Relaxed crystal structures

PdCuAu (P4/mmm), relaxed in r2SCAN:
{"group": "P4/mmm", "cell": {"a": 2.903, "c": 10.404}, "sites": [["Pd", "1a", 0, 0, 0], ["Cu", "2h", 0.5, 0.5, 0.1522], ["Au", "2g", 0, 0, 0.3134], ["Pd", "1d", 0.5, 0.5, 0.5]]}

PdAuHg (P4mm), relaxed in r2SCAN:
{"group": "P4mm", "cell": {"a": 3.048, "c": 11.357}, "sites": [["Pd", "1a", 0, 0, 0], ["Hg", "1b", 0.5, 0.5, 0.161], ["Pd", "1a", 0, 0, 0.3264], ["Hg", "1b", 0.5, 0.5, 0.4917], ["Au", "1a", 0, 0, 0.6735], ["Au", "1b", 0.5, 0.5, 0.8413]]}

PdBiSb (P213), relaxed in r2SCAN:
{"group": "P2_13", "cell": {"a": 6.652}, "sites": [["Pd", "4a", 0.991, 0.991, 0.991], ["Sb", "4a", 0.373, 0.373, 0.373], ["Bi", "4a", 0.6298, 0.6298, 0.6298]]}

NiPdGe (P4/nmm), relaxed in PBE:
{"group": "P4/nmm", "origin": 2, "cell": {"a": 3.64, "c": 6.294}, "sites": [["Ni", "2a", 0.75, 0.25, 0], ["Ge", "2c", 0.25, 0.25, 0.2452], ["Pd", "2c", 0.25, 0.25, 0.6399]]}
